Relaxed surfaces of Ni4TaPb (P4/nmm)

Miller indices refer to the conventional cell with roughly a = 3.6 Å, c = 14.2 Å. A slab's termination, or an adsorbate's site, needn't be the most stable one. Unless it was free, the lattice is the bulk crystal's, which may come from another functional.

A (001) slab with H added as an adsorbate (HNi16Pb4Ta4), relaxed in r2SCAN with the first 18 atoms held:
25
Lattice="3.5933 3.5933 0 -3.5933 3.5933 0 0 0 26.2422" pbc="T T F"
Pb 0 1.797 6.195
Pb 0 5.39 6.195
Ni 0 0 8.233
Ni -1.797 1.797 8.233
Ni 1.797 1.797 8.233
Ni 0 3.593 8.233
Ni 0 1.797 10.037
Ta -1.797 3.593 10.004
Ta 1.797 3.593 10.004
Ni 0 5.39 10.037
Ni 0 0 11.871
Ni -1.797 1.797 11.871
Ni 1.797 1.797 11.871
Ni 0 3.593 11.871
Ta 0 1.797 13.738
Ni -1.797 3.593 13.706
Ni 1.797 3.593 13.706
Ta 0 5.39 13.738
Ni 0 3.603 15.552
Ni -1.787 5.39 15.552
Ni 1.787 5.39 15.552
Ni 0 7.177 15.552
H 0 1.797 15.869
Pb -1.797 3.593 17.608
Pb 1.797 3.593 17.608

A (001) slab with S added as an adsorbate (Ni16Pb4STa4), relaxed in r2SCAN with the first 18 atoms held:
25
Lattice="3.5933 3.5933 0 -3.5933 3.5933 0 0 0 26.2422" pbc="T T F"
Pb 0 1.797 6.195
Pb 0 5.39 6.195
Ni 0 0 8.233
Ni -1.797 1.797 8.233
Ni 1.797 1.797 8.233
Ni 0 3.593 8.233
Ni 0 1.797 10.037
Ta -1.797 3.593 10.004
Ta 1.797 3.593 10.004
Ni 0 5.39 10.037
Ni 0 0 11.871
Ni -1.797 1.797 11.871
Ni 1.797 1.797 11.871
Ni 0 3.593 11.871
Ta 0 1.797 13.738
Ni -1.797 3.593 13.706
Ni 1.797 3.593 13.706
Ta 0 5.39 13.738
Ni -0.027 3.621 15.499
Ni 3.566 3.566 15.499
Ni -1.772 5.39 15.51
Ni 1.774 5.39 15.49
Pb 1.478 3.514 17.648
Pb -2.115 3.672 17.648
S -1.079 1.797 19.107

A (001) slab with S added as an adsorbate (Ni16Pb4STa4), relaxed in r2SCAN with the first 18 atoms held:
25
Lattice="3.5933 3.5933 0 -3.5933 3.5933 0 0 0 26.2422" pbc="T T F"
Pb 0 1.797 6.195
Pb 0 5.39 6.195
Ni 0 0 8.233
Ni -1.797 1.797 8.233
Ni 1.797 1.797 8.233
Ni 0 3.593 8.233
Ni 0 1.797 10.037
Ta -1.797 3.593 10.004
Ta 1.797 3.593 10.004
Ni 0 5.39 10.037
Ni 0 0 11.871
Ni -1.797 1.797 11.871
Ni 1.797 1.797 11.871
Ni 0 3.593 11.871
Ta 0 1.797 13.738
Ni -1.797 3.593 13.706
Ni 1.797 3.593 13.706
Ta 0 5.39 13.738
Ni -1.813 1.834 15.498
Ni -3.556 3.577 15.498
Ni -0.006 3.626 15.502
Ni -1.764 5.384 15.502
Pb 2.011 3.808 17.501
Pb -1.642 3.748 17.829
S 0.7 2.497 19.153

A (001) slab with S added as an adsorbate (Ni16Pb4STa4), relaxed in r2SCAN with the first 18 atoms held:
25
Lattice="3.5933 3.5933 0 -3.5933 3.5933 0 0 0 26.2422" pbc="T T F"
Pb 0 1.797 6.195
Pb 0 5.39 6.195
Ni 0 0 8.233
Ni -1.797 1.797 8.233
Ni 1.797 1.797 8.233
Ni 0 3.593 8.233
Ni 0 1.797 10.037
Ta -1.797 3.593 10.004
Ta 1.797 3.593 10.004
Ni 0 5.39 10.037
Ni 0 0 11.871
Ni -1.797 1.797 11.871
Ni 1.797 1.797 11.871
Ni 0 3.593 11.871
Ta 0 1.797 13.738
Ni -1.797 3.593 13.706
Ni 1.797 3.593 13.706
Ta 0 5.39 13.738
Ni 0 3.626 15.499
Ni -1.764 5.39 15.499
Ni 1.764 5.39 15.499
Ni 0 7.154 15.499
Pb -1.797 3.593 17.657
Pb 1.797 3.593 17.657
S 0 1.797 18.921
